Relaxed point defects in W2Se7In3 (P-6)

Each is one defect in a periodic cell, named by the atoms that it adds and removes. Nearby atoms may have rearranged, and its site needn't be the most stable one. Unless it was free, the lattice is the bulk crystal's, which may come from another functional.

One interstitial Se atom (In18Se43W12, charge +2), relaxed in r2SCAN+rVV10:
73
Lattice="10.0821 5.8209 0 0 11.6418 0 0 0 15.7381" pbc="T T T"
W 1.543 3.396 -0.002
W 3.21 6.318 -0.001
W 6.575 6.295 -0.001
W 1.538 9.206 -0.001
W 4.906 9.211 0
W 8.259 9.214 -0.001
W 3.216 12.099 -0.001
W 6.564 12.13 -0.001
W 9.918 12.127 -0.001
W 8.272 15.043 -0.001
Se 3.23 2.4 1.623
Se 1.526 5.346 1.629
Se 4.882 5.334 1.635
Se 8.256 5.338 1.648
Se 6.588 8.231 1.636
Se 3.227 8.252 1.645
Se 9.946 8.254 1.64
Se 1.518 11.15 1.632
Se 4.896 11.145 1.648
Se 8.238 11.154 1.638
Se 6.592 14.077 1.637
Se 9.943 14.058 1.642
Se 2.149 3.692 4.52
Se 5.883 12.895 4.923
Se 2.569 11.004 5.031
Se 9.132 15.057 5.048
Se 5.784 5.367 5.147
Se 2.363 7.286 5.147
Se 5.773 9.141 5.059
Se 9.051 7.258 5.196
Se 9.085 11.2 5.164
In 4.455 3.248 5.575
In 1.452 1.528 5.71
In 8.017 5.234 6.508
In 1.272 5.309 6.473
In 4.596 7.296 6.483
In 1.241 9.232 6.474
In 7.951 9.265 6.488
In 4.75 11.097 6.49
In 7.994 13.18 6.482
Se 3.174 2.316 7.862
In 8.007 5.235 9.231
In 4.59 7.298 9.239
In 7.942 9.261 9.243
In 4.742 11.095 9.25
In 1.267 5.31 9.262
In 1.233 9.232 9.251
In 7.986 13.178 9.273
In 1.444 1.534 10.002
In 4.448 3.248 10.146
Se 9.049 7.258 10.535
Se 5.773 5.369 10.583
Se 2.359 7.289 10.581
Se 9.082 11.191 10.573
Se 5.766 9.135 10.674
Se 2.553 11.01 10.694
Se 9.131 15.063 10.69
Se 5.868 12.896 10.824
Se 2.144 3.687 11.207
Se 3.23 2.399 14.112
Se 1.526 5.347 14.105
Se 4.882 5.335 14.101
Se 8.255 5.337 14.087
Se 6.586 8.232 14.1
Se 3.227 8.253 14.092
Se 9.946 8.254 14.094
Se 1.519 11.149 14.104
Se 4.897 11.145 14.09
Se 8.238 11.155 14.099
Se 6.592 14.076 14.1
Se 9.944 14.058 14.095
W 4.905 3.394 15.736
W 9.925 6.313 15.736

One interstitial Se atom (In18Se43W12, charge -2), relaxed in r2SCAN+rVV10:
73
Lattice="10.0821 5.8209 0 0 11.6418 0 0 0 15.7381" pbc="T T T"
Se 0.059 2.026 1.629
Se 3.414 2.032 1.63
Se 1.723 4.944 1.631
Se 5.082 4.925 1.625
Se 8.434 4.958 1.616
Se 0.043 7.845 1.64
Se 3.43 7.849 1.613
Se 6.762 7.846 1.629
Se 1.713 10.736 1.617
Se 8.437 10.741 1.635
Se 5.077 10.767 1.628
Se 6.778 13.671 1.631
Se 2.467 12.096 4.717
Se 2.287 7.574 4.885
Se 8.834 15.497 4.938
Se 2.242 4.023 5.243
Se 9.035 7.736 5.213
Se 5.519 9.781 5.24
Se 5.694 13.686 5.196
Se 5.629 5.886 5.256
Se 8.935 11.619 5.272
In 1.282 9.896 5.412
In 7.925 5.761 6.516
In 4.351 7.818 6.515
In 7.798 9.634 6.534
In 1.231 1.979 6.578
In 4.486 3.908 6.568
In 4.444 11.8 6.587
In 7.939 13.621 6.643
In 1.067 5.975 6.679
Se 1.801 10.463 7.816
In 0.431 8.477 8.631
In 7.896 5.648 9.285
In 4.261 7.748 9.279
In 7.776 9.547 9.289
In 1.222 1.706 9.396
In 4.442 3.801 9.382
In 1.2 5.485 9.424
In 4.333 11.674 9.422
In 7.573 13.492 9.404
Se 5.591 5.84 10.541
Se 8.957 7.641 10.606
Se 5.526 9.633 10.591
Se 8.895 11.517 10.569
Se 8.977 15.366 10.614
Se 2.082 7.642 10.65
Se 2.279 3.672 10.876
Se 2.25 11.57 10.917
Se 5.489 13.565 10.904
Se 0.062 2.03 14.076
Se 3.403 2.021 14.072
Se 5.076 4.922 14.071
Se 8.44 4.946 14.072
Se 1.712 4.951 14.087
Se 0.04 7.841 14.075
Se 3.419 7.847 14.069
Se 6.77 7.85 14.065
Se 1.717 10.739 14.089
Se 8.44 10.745 14.088
Se 5.077 10.778 14.075
Se 6.791 13.668 14.088
W 0.041 0.089 15.718
W 1.734 3.002 15.724
W 5.09 2.987 15.718
W 0.031 5.907 15.733
W 3.406 5.906 15.719
W 6.752 5.911 15.712
W 1.726 8.797 15.721
W 5.094 8.828 15.712
W 8.449 8.806 15.724
W 3.395 11.733 15.725
W 6.765 11.728 15.728
W 8.455 14.648 15.728

One interstitial Se atom (In18Se43W12, charge -4), loosely relaxed in r2SCAN+rVV10:
73
Lattice="10.0821 5.8209 0 0 11.6418 0 0 0 15.7381" pbc="T T T"
W 1.609 2.866 0.026
W 4.924 2.856 0.04
W 3.254 5.771 0.025
W 6.607 5.776 0.008
W 9.968 5.759 0.027
W 1.561 8.652 0.038
W 4.938 8.681 0.026
W 8.285 8.677 0.005
W 3.24 11.602 0.029
W 6.608 11.59 0.008
W 8.308 14.512 0.01
Se 1.537 4.827 1.637
Se 9.994 7.718 1.646
Se 8.281 10.607 1.646
Se 3.259 1.884 1.696
Se 4.93 4.797 1.679
Se 8.276 4.811 1.657
Se 3.269 7.705 1.672
Se 6.619 7.711 1.666
Se 1.562 10.6 1.677
Se 4.928 10.632 1.668
Se 6.636 13.53 1.652
Se 9.96 13.516 1.674
Se 2.801 3.873 4.335
Se 8.903 7.851 4.898
Se 2.326 11.679 4.958
Se 9.024 15.575 4.971
Se 5.737 5.965 5.126
Se 2.319 7.495 5.094
Se 9.039 11.636 5.053
Se 5.858 13.554 5.083
Se 5.534 9.752 5.299
In 1.238 2.35 5.98
In 4.589 3.889 6.218
In 1.262 5.264 6.324
In 8.007 5.886 6.416
In 1.223 9.584 6.356
In 7.891 9.711 6.42
In 8.085 13.628 6.444
In 4.416 11.844 6.547
In 4.438 7.744 6.599
Se 0.896 0.877 8.144
In 4.527 3.806 9.03
In 1.25 6.156 9.039
In 1.787 9.821 9.113
In 8.248 5.921 9.173
In 8.025 9.745 9.218
In 8.025 13.714 9.211
In 4.218 11.421 9.315
In 4.641 7.659 9.395
In 1.247 1.943 10.429
Se 5.885 5.611 10.436
Se 5.689 13.53 10.367
Se 9.429 15.586 10.411
Se 9.111 11.727 10.531
Se 2.427 4.194 10.565
Se 5.792 9.686 10.603
Se 2.448 7.751 10.798
Se 8.779 7.885 10.938
Se 2.625 11.753 11.464
Se 3.265 1.888 14.111
Se 1.567 4.811 14.109
Se 4.924 4.787 14.111
Se 8.287 4.811 14.1
Se 3.262 7.71 14.132
Se 6.604 7.711 14.099
Se 10.007 7.705 14.132
Se 1.556 10.594 14.146
Se 4.909 10.629 14.12
Se 8.272 10.608 14.084
Se 6.614 13.542 14.111
Se 9.973 13.541 14.087
W 9.938 11.601 15.727

One interstitial Se atom (In18Se43W12, charge -1, atomic moments summing to 0.5 μB), relaxed in r2SCAN+rVV10:
73
Lattice="10.0821 5.8209 0 0 11.6418 0 0 0 15.7381" pbc="T T T"
Se 0.125 2.141 1.645
Se 3.47 2.135 1.64
Se 5.144 5.04 1.638
Se 1.787 5.057 1.635
Se 8.509 5.071 1.632
Se 0.107 7.955 1.636
Se 3.493 7.967 1.624
Se 1.782 10.837 1.597
Se 5.146 10.885 1.64
Se 8.506 10.857 1.633
Se 6.843 13.785 1.64
Se 6.83 7.964 1.65
Se 2.098 11.773 4.66
Se 2.235 7.394 4.827
Se 8.544 15.354 4.847
Se 2.116 3.767 5.147
Se 8.741 7.688 5.11
Se 5.481 13.473 5.128
Se 5.443 5.81 5.245
Se 8.807 11.498 5.243
In 0.957 9.564 5.324
Se 5.29 9.74 5.282
In 0.972 1.757 6.408
In 7.765 5.667 6.436
In 4.369 3.757 6.475
In 1.021 5.726 6.47
In 7.673 13.476 6.51
In 4.21 7.76 6.564
In 7.573 9.568 6.55
In 4.028 11.727 6.621
Se 1.544 10.001 7.769
In 1.241 1.587 9.155
In 4.449 3.666 9.24
In 7.9 5.575 9.209
In 1.099 5.662 9.239
In 4.405 7.616 9.331
In 7.789 9.409 9.318
In 4.621 11.395 9.347
In 7.776 13.425 9.281
In 1.147 9.493 10.225
Se 2.178 3.67 10.527
Se 5.627 5.632 10.523
Se 8.917 11.448 10.542
Se 9.062 7.473 10.558
Se 5.592 13.465 10.697
Se 5.631 9.395 10.815
Se 8.758 15.325 10.838
Se 2.303 7.319 10.908
Se 2.425 11.631 10.903
Se 0.122 2.146 14.083
Se 3.47 2.14 14.082
Se 5.146 5.04 14.092
Se 1.786 5.055 14.086
Se 8.501 5.07 14.092
Se 0.098 7.952 14.079
Se 3.5 7.965 14.088
Se 6.835 7.96 14.081
Se 1.775 10.851 14.1
Se 5.15 10.888 14.083
Se 8.502 10.855 14.097
Se 6.844 13.787 14.092
W 0.105 0.208 15.728
W 1.795 3.114 15.732
W 5.152 3.101 15.733
W 0.102 6.016 15.729
W 3.471 6.02 15.729
W 6.818 6.031 15.736
W 1.79 8.903 15.717
W 5.168 8.946 15.729
W 8.513 8.915 15.735
W 3.466 11.843 15.725
W 6.83 11.846 15.734
W 8.514 14.763 15.733

In in place of one W atom (In19Se42W11, charge +1), relaxed in r2SCAN+rVV10:
72
Lattice="10.0821 5.8209 0 0 11.6418 0 0 0 15.7381" pbc="T T T"
In 0.003 11.627 0.004
W 8.254 14.452 -0.001
Se 6.773 7.729 1.637
Se 0 7.831 1.623
Se 3.308 13.545 1.631
Se 0.035 2.142 1.651
Se 4.957 4.792 1.664
Se 1.671 4.963 1.666
Se 3.458 7.723 1.687
Se 1.855 10.547 1.659
Se 5.103 10.624 1.679
Se 8.397 10.735 1.663
Se 6.642 13.514 1.665
Se 8.206 16.376 1.651
Se 2.245 3.875 5.118
Se 5.605 5.826 5.121
Se 2.237 7.765 5.122
Se 8.954 7.755 5.122
Se 5.606 9.696 5.14
Se 8.967 11.649 5.133
Se 2.243 11.652 5.121
Se 5.598 13.585 5.138
Se 8.976 15.52 5.131
In 1.114 1.94 6.472
In 4.478 3.888 6.477
In 1.129 5.816 6.473
In 7.843 5.814 6.478
In 4.476 7.753 6.48
In 1.131 9.709 6.479
In 7.852 9.696 6.48
In 4.475 11.639 6.481
In 7.846 13.587 6.482
In 1.109 1.945 9.251
In 4.475 3.89 9.256
In 1.127 5.817 9.254
In 7.84 5.813 9.257
In 4.473 7.755 9.259
In 1.125 9.707 9.257
In 7.847 9.699 9.256
In 4.478 11.638 9.256
In 7.84 13.584 9.258
Se 2.241 3.877 10.611
Se 5.602 5.827 10.614
Se 2.232 7.762 10.612
Se 8.952 7.757 10.608
Se 5.605 9.694 10.602
Se 8.969 11.647 10.603
Se 2.24 11.658 10.603
Se 5.592 13.588 10.599
Se 8.97 15.518 10.606
Se 3.461 7.721 14.043
Se 0.037 2.135 14.085
Se 4.957 4.792 14.069
Se 1.672 4.962 14.066
Se 6.772 7.727 14.094
Se 1.857 10.544 14.072
Se 5.101 10.623 14.05
Se 8.397 10.735 14.067
Se 3.308 13.546 14.101
Se 6.644 13.516 14.066
Se 10.08 13.652 14.107
Se 8.21 16.377 14.085
W 1.709 3.079 15.736
W 3.358 5.847 15.735
W 6.551 5.784 15.735
W 1.832 8.588 15.733
W 5.079 8.715 15.735
W 8.367 8.865 15.733
W 3.529 11.592 15.734
W 6.702 11.612 15.733
W 10.069 11.697 15.734
W 4.994 14.504 15.735

In in place of one W atom (In19Se42W11, charge -1, atomic moments summing to 1.8 μB), relaxed in r2SCAN+rVV10:
72
Lattice="10.0821 5.8209 0 0 11.6418 0 0 0 15.7381" pbc="T T T"
W 5.095 3.013 0.001
W 1.688 3.059 0
W 9.925 5.74 -0.001
W 6.685 5.833 0
W 3.354 5.851 0
W 1.535 8.61 0
W 5.2 8.644 0.001
W 8.428 8.682 0
W 6.853 11.619 -0.001
W 10.068 11.611 0
W 8.363 14.52 0
Se 0.068 1.901 1.607
Se 3.375 7.819 1.605
Se 6.708 13.557 1.636
Se 3.374 2.102 1.663
Se 8.308 4.811 1.664
Se 1.677 4.929 1.673
Se 5.023 4.9 1.665
Se 6.796 7.712 1.695
Se 1.492 10.535 1.66
Se 5.188 10.591 1.658
Se 8.453 10.602 1.662
Se 9.999 13.516 1.678
Se 2.244 3.874 5.133
Se 5.616 5.82 5.134
Se 2.236 7.754 5.12
Se 8.966 7.76 5.125
Se 5.607 9.688 5.129
Se 2.246 11.642 5.122
Se 8.962 11.646 5.131
Se 5.597 13.58 5.125
Se 8.971 15.511 5.134
In 1.125 1.931 6.484
In 4.485 3.876 6.477
In 1.121 5.816 6.48
In 7.856 5.817 6.481
In 4.476 7.752 6.477
In 1.131 9.697 6.481
In 7.845 9.696 6.48
In 4.484 11.633 6.476
In 7.834 13.579 6.482
In 1.123 1.931 9.268
In 4.484 3.881 9.257
In 1.12 5.819 9.257
In 7.855 5.817 9.26
In 4.472 7.759 9.253
In 1.135 9.7 9.267
In 7.846 9.694 9.259
In 4.475 11.633 9.258
In 7.833 13.585 9.259
Se 2.245 3.878 10.606
Se 5.611 5.828 10.6
Se 2.237 7.754 10.62
Se 8.963 7.759 10.62
Se 5.605 9.691 10.604
Se 2.246 11.643 10.628
Se 8.96 11.648 10.605
Se 5.59 13.579 10.608
Se 8.974 15.516 10.61
Se 6.795 7.712 14.043
Se 0.068 1.901 14.13
Se 3.375 2.102 14.074
Se 8.306 4.811 14.074
Se 1.678 4.93 14.065
Se 5.022 4.901 14.073
Se 3.375 7.819 14.134
Se 1.491 10.535 14.076
Se 5.191 10.589 14.08
Se 8.453 10.602 14.075
Se 10 13.517 14.059
Se 6.708 13.557 14.102
In 3.352 11.631 15.736

In in place of one W atom (In19Se42W11, charge -3), relaxed in r2SCAN+rVV10:
72
Lattice="10.0821 5.8209 0 0 11.6418 0 0 0 15.7381" pbc="T T T"
W 1.718 3.039 0.002
W 3.35 5.806 0
W 1.785 8.601 0.002
W 5.072 8.702 0.003
W 8.366 8.846 -0.001
W 3.481 11.581 0.004
W 6.706 11.624 0.001
W 10.064 11.668 -0.001
W 5.001 14.502 0.002
Se 6.753 7.724 1.621
Se 3.32 13.539 1.629
Se 10.073 13.605 1.625
Se 0.011 2.101 1.653
Se 4.966 4.781 1.666
Se 8.234 4.753 1.651
Se 1.665 4.92 1.668
Se 3.437 7.703 1.671
Se 1.816 10.55 1.663
Se 5.093 10.626 1.67
Se 8.39 10.713 1.664
Se 6.665 13.53 1.668
Se 2.223 3.902 5.118
Se 5.592 5.843 5.116
Se 2.226 7.782 5.115
Se 8.935 7.8 5.111
Se 5.575 9.725 5.115
Se 2.198 11.676 5.118
Se 8.939 11.693 5.128
Se 5.568 13.602 5.134
Se 8.968 15.555 5.11
In 1.087 1.974 6.488
In 4.456 3.912 6.481
In 1.101 5.843 6.476
In 7.835 5.848 6.464
In 4.466 7.778 6.469
In 1.113 9.719 6.484
In 7.817 9.74 6.475
In 4.438 11.659 6.479
In 7.818 13.636 6.477
In 7.872 5.8 9.248
In 1.158 1.905 9.275
In 4.501 3.857 9.266
In 1.153 5.79 9.26
In 4.506 7.74 9.253
In 1.157 9.69 9.268
In 7.909 9.669 9.255
In 4.529 11.615 9.261
In 7.868 13.568 9.255
Se 2.268 3.854 10.633
Se 5.634 5.806 10.607
Se 2.266 7.739 10.615
Se 8.993 7.719 10.633
Se 5.66 9.664 10.602
Se 2.298 11.616 10.635
Se 8.995 11.635 10.615
Se 5.63 13.566 10.624
Se 8.994 15.506 10.613
Se 0.013 2.105 14.077
Se 4.962 4.779 14.071
Se 8.231 4.753 14.079
Se 1.663 4.918 14.071
Se 3.436 7.705 14.071
Se 6.752 7.724 14.115
Se 1.812 10.553 14.091
Se 5.089 10.627 14.072
Se 8.387 10.717 14.075
Se 3.32 13.537 14.115
Se 6.661 13.529 14.072
Se 10.076 13.604 14.112
W 6.562 5.764 15.736
W 8.296 14.44 15.736
In 10.078 17.447 15.736

In in place of one W atom (In19Se42W11, charge -2, atomic moments summing to 0.9 μB), relaxed in r2SCAN+rVV10:
72
Lattice="10.0821 5.8209 0 0 11.6418 0 0 0 15.7381" pbc="T T T"
W 1.732 3.036 0.001
W 6.554 5.727 -0.001
W 3.35 5.818 0.001
W 1.768 8.603 0.002
W 5.072 8.703 0.001
W 8.393 8.876 -0.001
W 3.473 11.595 0.001
W 6.698 11.621 0
W 10.059 11.672 0
W 8.308 14.431 0
W 4.996 14.505 0.001
Se 6.773 7.71 1.61
Se 3.325 13.54 1.636
Se 10.076 13.6 1.635
Se 8.224 16.385 1.65
Se 0.017 2.118 1.652
Se 4.95 4.778 1.671
Se 1.665 4.923 1.665
Se 3.434 7.713 1.668
Se 1.805 10.559 1.661
Se 5.084 10.625 1.665
Se 8.384 10.731 1.669
Se 6.662 13.529 1.665
Se 2.247 3.876 5.119
Se 5.608 5.831 5.12
Se 2.236 7.773 5.12
Se 8.966 7.764 5.12
Se 5.61 9.701 5.13
Se 2.245 11.65 5.118
Se 8.97 11.657 5.133
Se 5.594 13.591 5.136
Se 8.976 15.524 5.119
In 1.124 1.941 6.482
In 4.479 3.895 6.481
In 1.133 5.822 6.473
In 7.847 5.821 6.472
In 4.477 7.762 6.473
In 1.125 9.712 6.483
In 7.853 9.702 6.477
In 4.477 11.641 6.479
In 7.844 13.596 6.478
In 1.126 1.938 9.268
In 4.489 3.885 9.264
In 1.137 5.811 9.257
In 7.853 5.813 9.256
In 4.488 7.754 9.257
In 1.136 9.701 9.267
In 7.865 9.692 9.258
In 4.485 11.631 9.26
In 7.854 13.591 9.257
Se 2.254 3.876 10.624
Se 5.616 5.827 10.616
Se 2.247 7.755 10.616
Se 8.964 7.75 10.622
Se 5.623 9.692 10.604
Se 2.253 11.648 10.622
Se 8.975 11.65 10.602
Se 5.607 13.579 10.603
Se 8.978 15.522 10.619
Se 0.018 2.118 14.085
Se 4.947 4.777 14.068
Se 1.665 4.923 14.075
Se 3.432 7.714 14.073
Se 6.773 7.711 14.128
Se 1.809 10.556 14.078
Se 5.083 10.626 14.074
Se 8.383 10.734 14.069
Se 3.325 13.54 14.105
Se 6.66 13.529 14.075
Se 10.077 13.601 14.104
Se 8.225 16.385 14.087
In 0.008 11.622 15.736

In in place of one Se atom (In19Se41W12, charge +1), relaxed in r2SCAN+rVV10:
72
Lattice="10.0821 5.8209 0 0 11.6418 0 0 0 15.7381" pbc="T T T"
Se 3.329 1.958 1.582
Se 5.007 4.835 1.597
Se 1.639 4.859 1.6
Se 8.358 4.863 1.602
Se 3.347 7.743 1.603
Se 6.689 7.756 1.602
Se 10.051 7.767 1.599
Se 1.612 10.642 1.57
Se 5.031 10.665 1.564
Se 8.365 10.658 1.593
Se 6.714 13.584 1.604
Se 10.05 13.571 1.609
In 3.319 11.564 3.822
Se 5.569 5.839 5.107
Se 8.979 11.637 5.071
Se 2.235 3.702 5.189
Se 9.051 7.699 5.187
Se 2.21 7.956 5.219
Se 9.055 15.56 5.197
Se 5.551 9.816 5.341
Se 5.523 13.494 5.309
In 1.137 5.807 6.42
In 1.275 1.572 6.531
In 4.466 3.929 6.53
In 7.797 5.818 6.497
In 4.469 7.746 6.529
In 7.954 9.688 6.505
In 7.922 13.555 6.496
In 1.23 10.036 6.584
In 4.378 11.669 6.876
In 1.126 5.83 9.214
In 1.108 1.93 9.302
In 4.466 3.903 9.305
In 7.801 5.812 9.275
In 4.473 7.746 9.304
In 7.869 9.697 9.283
In 7.842 13.568 9.275
In 1.117 9.748 9.365
In 4.392 11.622 9.657
Se 2.22 3.907 10.616
Se 2.222 7.748 10.624
Se 8.928 7.739 10.637
Se 8.991 11.648 10.611
Se 8.922 15.515 10.632
Se 5.589 5.828 10.666
Se 5.661 9.629 10.697
Se 5.624 13.642 10.682
Se 2.122 11.686 10.849
Se 3.331 1.94 14.048
Se 3.343 7.747 14.047
Se 6.692 7.753 14.04
Se 10.06 7.765 14.045
Se 8.368 10.657 14.046
Se 10.052 13.576 14.043
Se 5.005 4.833 14.052
Se 1.641 4.86 14.052
Se 8.359 4.861 14.051
Se 1.635 10.643 14.07
Se 5.003 10.681 14.054
Se 6.717 13.588 14.052
W 1.64 2.918 15.69
W 3.329 5.812 15.695
W 6.679 5.82 15.694
W 10.03 5.833 15.689
W 1.655 8.691 15.695
W 5.013 8.717 15.683
W 8.368 8.722 15.691
W 3.318 11.641 15.687
W 10.04 11.641 15.693
W 6.705 11.652 15.683
W 5.03 14.542 15.69
W 8.383 14.561 15.699

In in place of one Se atom (In19Se41W12, charge +3), relaxed in r2SCAN+rVV10:
72
Lattice="10.0821 5.8209 0 0 11.6418 0 0 0 15.7381" pbc="T T T"
W 8.395 8.686 0
Se 0.02 1.895 1.624
Se 1.673 4.828 1.64
Se 5.036 4.8 1.632
Se 3.379 7.71 1.636
Se 6.711 7.719 1.64
Se 1.671 10.616 1.608
Se 5.037 10.639 1.634
Se 8.388 10.628 1.631
Se 3.357 13.541 1.613
Se 6.744 13.541 1.634
Se 10.08 13.537 1.643
Se 8.387 16.461 1.636
In 1.957 12.414 3.99
Se 8.975 11.662 5.033
Se 5.661 5.783 5.073
Se 2.268 7.838 5.134
Se 5.493 13.498 5.149
Se 2.234 3.772 5.205
Se 9.091 7.742 5.205
Se 5.549 9.733 5.16
Se 9.129 15.576 5.163
In 1.085 5.88 6.446
In 7.839 9.77 6.446
In 7.852 13.578 6.411
In 4.537 3.886 6.503
In 7.86 5.807 6.499
In 4.539 7.696 6.457
In 1.301 9.841 6.538
In 4.205 11.587 6.494
In 1.025 2.126 6.887
In 1.129 5.827 9.239
In 4.519 7.732 9.231
In 7.879 9.737 9.234
In 7.857 13.605 9.202
In 4.512 3.918 9.281
In 7.828 5.849 9.276
In 4.451 11.674 9.313
In 1.158 9.755 9.352
In 1.125 1.938 9.675
Se 5.623 9.708 10.547
Se 2.271 7.759 10.574
Se 8.976 11.685 10.581
Se 5.632 13.598 10.589
Se 8.967 15.535 10.585
Se 2.303 3.981 10.69
Se 5.619 5.841 10.654
Se 8.855 7.802 10.705
Se 2.304 11.605 10.802
Se 0.012 1.901 14.093
Se 1.672 4.819 14.099
Se 5.043 4.795 14.09
Se 0.004 7.711 14.083
Se 3.377 7.709 14.089
Se 6.723 7.722 14.087
Se 1.672 10.606 14.103
Se 5.038 10.635 14.083
Se 8.397 10.614 14.092
Se 3.37 13.546 14.087
Se 6.745 13.542 14.089
Se 8.396 16.462 14.09
W 1.682 2.878 15.735
W 3.359 5.777 15.733
W 6.709 5.779 15.734
W 1.685 8.65 15.733
W 5.044 8.699 15.73
W 3.358 11.597 15.72
W 6.716 11.6 15.727
W 10.072 11.605 15.736
W 5.068 14.511 15.731
W 8.41 14.521 15.732
W 10.074 17.424 15.733

In in place of one Se atom (In19Se41W12, charge -1), relaxed in r2SCAN+rVV10:
72
Lattice="10.0821 5.8209 0 0 11.6418 0 0 0 15.7381" pbc="T T T"
Se 0.005 1.937 1.633
Se 3.37 1.957 1.605
Se 5.031 4.83 1.616
Se 1.667 4.857 1.628
Se 8.381 4.854 1.627
Se 3.366 7.741 1.627
Se 6.711 7.751 1.635
Se 1.655 10.634 1.605
Se 5.022 10.679 1.636
Se 8.386 10.652 1.63
Se 6.733 13.584 1.626
Se 10.075 13.57 1.635
In 2.536 12.019 4.145
Se 5.534 5.672 5.147
Se 8.806 7.802 5.121
Se 5.731 9.586 5.136
Se 2.21 7.92 5.202
Se 8.969 11.649 5.154
Se 9.14 15.579 5.194
Se 2.162 3.75 5.254
Se 5.498 13.412 5.284
In 0.987 1.581 6.42
In 7.802 5.8 6.448
In 4.499 7.699 6.443
In 1.144 5.869 6.472
In 4.258 11.296 6.496
In 7.879 13.627 6.46
In 4.413 3.769 6.567
In 7.877 9.723 6.588
In 1.428 10.184 6.578
In 1.076 1.987 9.215
In 7.838 5.835 9.242
In 4.49 7.767 9.239
In 7.852 13.615 9.246
In 4.46 3.852 9.332
In 1.141 5.844 9.255
In 1.155 9.772 9.315
In 4.519 11.623 9.274
In 7.843 9.698 9.356
Se 5.599 5.827 10.608
Se 2.259 7.777 10.622
Se 8.982 11.687 10.622
Se 8.958 15.547 10.623
Se 2.213 3.908 10.651
Se 8.942 7.735 10.673
Se 5.598 9.663 10.685
Se 2.269 11.742 10.657
Se 5.643 13.579 10.651
Se 0.005 1.936 14.081
Se 5.032 4.837 14.065
Se 1.661 4.856 14.081
Se 8.389 4.859 14.079
Se 3.375 7.751 14.075
Se 6.712 7.76 14.074
Se 1.665 10.647 14.084
Se 8.383 10.65 14.084
Se 5.024 10.679 14.085
Se 3.355 13.577 14.065
Se 6.743 13.57 14.075
Se 10.075 13.568 14.064
W 1.674 2.914 15.719
W 3.356 5.808 15.716
W 6.702 5.819 15.717
W 10.065 5.82 15.723
W 1.677 8.691 15.711
W 5.036 8.733 15.726
W 8.394 8.715 15.726
W 3.344 11.641 15.722
W 6.711 11.637 15.727
W 10.061 11.637 15.723
W 5.054 14.544 15.699
W 8.409 14.553 15.72

In in place of one Se atom (In19Se41W12, charge -3), relaxed in r2SCAN+rVV10:
72
Lattice="10.0821 5.8209 0 0 11.6418 0 0 0 15.7381" pbc="T T T"
W 1.746 2.965 0.004
W 3.339 5.837 0.001
W 6.684 5.825 0.007
W 1.682 8.731 -0.002
W 3.343 11.643 0.004
W 10.06 11.662 0.005
W 5.037 14.533 0.006
Se 5.012 4.838 1.641
Se 8.38 4.866 1.649
Se 3.365 7.771 1.647
Se 6.708 7.764 1.65
Se 5.034 10.68 1.626
Se 8.389 10.656 1.643
Se 6.728 13.583 1.65
Se 10.07 13.599 1.644
Se 1.661 4.88 1.657
Se 1.666 10.667 1.652
Se 3.358 13.577 1.667
In 0.007 1.952 1.875
Se 9.306 7.744 4.336
Se 2.376 3.923 5.148
Se 5.627 9.657 5.108
Se 5.65 5.85 5.157
Se 2.167 7.758 5.164
Se 8.929 11.534 5.233
Se 2.395 11.565 5.16
Se 5.672 13.577 5.214
Se 8.913 15.669 5.276
In 1.059 1.921 6.215
In 7.931 9.263 6.391
In 4.594 3.913 6.545
In 1.107 5.77 6.504
In 7.912 6.244 6.51
In 4.445 7.759 6.46
In 1.107 9.731 6.516
In 4.62 11.586 6.546
In 7.932 13.583 6.548
In 0.973 1.934 9.044
In 7.79 9.795 9.184
In 4.479 3.894 9.311
In 7.758 5.694 9.277
In 1.083 5.821 9.28
In 4.491 7.753 9.256
In 1.071 9.697 9.291
In 4.486 11.609 9.311
In 7.883 13.577 9.333
Se 2.168 3.792 10.516
Se 8.903 7.763 10.511
Se 2.168 11.727 10.512
Se 2.237 7.76 10.604
Se 5.595 13.576 10.635
Se 5.518 5.839 10.715
Se 5.575 9.671 10.67
Se 8.982 11.645 10.705
Se 8.988 15.491 10.746
Se 5.014 4.833 14.111
Se 1.656 4.889 14.089
Se 8.352 4.864 14.09
Se 6.683 7.741 14.069
Se 3.359 7.766 14.091
Se 1.691 10.651 14.079
Se 5.027 10.688 14.102
Se 8.389 10.691 14.086
Se 3.37 13.572 14.086
Se 6.722 13.589 14.094
Se 10.072 13.594 14.096
Se 0.008 1.946 14.192
W 5.031 8.728 15.728
W 8.314 8.76 15.71
W 6.722 11.656 15.732
W 8.383 14.567 15.736
W 10.072 17.386 15.722
